Relaxed structures: TiAl3

In TiAl3, every Ti atom was replaced by Zr, Nb, Ta or W. Each began in the structure of TiAl3, and the atoms and the lattice relaxed within its symmetry.

TiAl3 (Pm-3m), relaxed in vdW-DF3-opt2 (Quantum ESPRESSO):
{"group": "Pm-3m", "cell": {"a": 3.974}, "sites": [["Al", "3c", 0, 0.5, 0.5], ["Ti", "1a", 0, 0, 0]]}

ZrAl3 (Pm-3m), relaxed in vdW-DF3-opt2 (Quantum ESPRESSO):
{"group": "Pm-3m", "cell": {"a": 4.099}, "sites": [["Al", "3c", 0, 0.5, 0.5], ["Zr", "1a", 0, 0, 0]]}

ZrAl3 (Pm-3m), relaxed in HISS+SOC (our DFT code):
{"group": "Pm-3m", "cell": {"a": 4.077}, "sites": [["Al", "3c", 0, 0.5, 0.5], ["Zr", "1a", 0, 0, 0]]}

NbAl3 (Pm-3m), relaxed in vdW-DF3-opt2 (Quantum ESPRESSO):
{"group": "Pm-3m", "cell": {"a": 3.992}, "sites": [["Al", "3c", 0, 0.5, 0.5], ["Nb", "1a", 0, 0, 0]]}

NbAl3 (Pm-3m), relaxed in r2SCAN+SOC (VASP):
{"group": "Pm-3m", "cell": {"a": 3.969}, "sites": [["Al", "3c", 0, 0.5, 0.5], ["Nb", "1a", 0, 0, 0]]}

NbAl3 (Pm-3m), relaxed in HISS+SOC (our DFT code):
{"group": "Pm-3m", "cell": {"a": 3.96}, "sites": [["Al", "3c", 0, 0.5, 0.5], ["Nb", "1a", 0, 0, 0]]}

TaAl3 (Pm-3m), relaxed in WC (ABINIT):
{"group": "Pm-3m", "cell": {"a": 3.976}, "sites": [["Al", "3c", 0, 0.5, 0.5], ["Ta", "1a", 0, 0, 0]]}

TaAl3 (Pm-3m), relaxed in vdW-DF3-opt2 (Quantum ESPRESSO):
{"group": "Pm-3m", "cell": {"a": 3.995}, "sites": [["Al", "3c", 0, 0.5, 0.5], ["Ta", "1a", 0, 0, 0]]}

TaAl3 (Pm-3m), relaxed in r2SCAN+SOC (VASP):
{"group": "Pm-3m", "cell": {"a": 3.969}, "sites": [["Al", "3c", 0, 0.5, 0.5], ["Ta", "1a", 0, 0, 0]]}

TaAl3 (Pm-3m), relaxed in HISS+SOC (our DFT code):
{"group": "Pm-3m", "cell": {"a": 3.966}, "sites": [["Al", "3c", 0, 0.5, 0.5], ["Ta", "1a", 0, 0, 0]]}

WAl3 (Pm-3m), unstable to distortion according to a learned potential, relaxed in r2SCAN (our DFT code):
{"group": "Pm-3m", "cell": {"a": 3.912}, "sites": [["Al", "3c", 0, 0.5, 0.5], ["W", "1a", 0, 0, 0]]}

WAl3 (Pm-3m), unstable to distortion according to a learned potential, relaxed in PBEsol (our DFT code):
{"group": "Pm-3m", "cell": {"a": 3.912}, "sites": [["Al", "3c", 0, 0.5, 0.5], ["W", "1a", 0, 0, 0]]}

WAl3 (Pm-3m), unstable to distortion according to a learned potential, relaxed in WC (ABINIT):
{"group": "Pm-3m", "cell": {"a": 3.92}, "sites": [["Al", "3c", 0, 0.5, 0.5], ["W", "1a", 0, 0, 0]]}

WAl3 (Pm-3m), unstable to distortion according to a learned potential, relaxed in vdW-DF3-opt2 (Quantum ESPRESSO):
{"group": "Pm-3m", "cell": {"a": 3.938}, "sites": [["Al", "3c", 0, 0.5, 0.5], ["W", "1a", 0, 0, 0]]}

WAl3 (Pm-3m), unstable to distortion according to a learned potential, relaxed in r2SCAN+SOC (VASP):
{"group": "Pm-3m", "cell": {"a": 3.91}, "sites": [["Al", "3c", 0, 0.5, 0.5], ["W", "1a", 0, 0, 0]]}

WAl3 (Pm-3m), unstable to distortion according to a learned potential, relaxed in HSE06 (our DFT code):
{"group": "Pm-3m", "cell": {"a": 3.915}, "sites": [["Al", "3c", 0, 0.5, 0.5], ["W", "1a", 0, 0, 0]]}

WAl3 (Pm-3m), unstable to distortion according to a learned potential, relaxed in HISS+SOC (our DFT code):
{"group": "Pm-3m", "cell": {"a": 3.902}, "sites": [["Al", "3c", 0, 0.5, 0.5], ["W", "1a", 0, 0, 0]]}

WAl3 (Pm-3m), held on the lattice of TiAl3, relaxed in r2SCAN (our DFT code):
{"group": "Pm-3m", "cell": {"a": 3.956}, "sites": [["Al", "3c", 0, 0.5, 0.5], ["W", "1a", 0, 0, 0]]}

WAl3 (Pm-3m), held on the lattice of TiAl3, relaxed in PBEsol (our DFT code):
{"group": "Pm-3m", "cell": {"a": 3.948}, "sites": [["Al", "3c", 0, 0.5, 0.5], ["W", "1a", 0, 0, 0]]}

WAl3 (Pm-3m), held on the lattice of TiAl3, relaxed in WC (ABINIT):
{"group": "Pm-3m", "cell": {"a": 3.954}, "sites": [["Al", "3c", 0, 0.5, 0.5], ["W", "1a", 0, 0, 0]]}

WAl3 (Pm-3m), held on the lattice of TiAl3, relaxed in vdW-DF3-opt2 (Quantum ESPRESSO):
{"group": "Pm-3m", "cell": {"a": 3.974}, "sites": [["Al", "3c", 0, 0.5, 0.5], ["W", "1a", 0, 0, 0]]}

WAl3 (Pm-3m), held on the lattice of TiAl3, relaxed in r2SCAN+SOC (VASP):
{"group": "Pm-3m", "cell": {"a": 3.954}, "sites": [["Al", "3c", 0, 0.5, 0.5], ["W", "1a", 0, 0, 0]]}

WAl3 (Pm-3m), held on the lattice of TiAl3, relaxed in HSE06 (our DFT code):
{"group": "Pm-3m", "cell": {"a": 3.957}, "sites": [["Al", "3c", 0, 0.5, 0.5], ["W", "1a", 0, 0, 0]]}

WAl3 (Pm-3m), held on the lattice of TiAl3, relaxed in HISS+SOC (our DFT code):
{"group": "Pm-3m", "cell": {"a": 3.943}, "sites": [["Al", "3c", 0, 0.5, 0.5], ["W", "1a", 0, 0, 0]]}
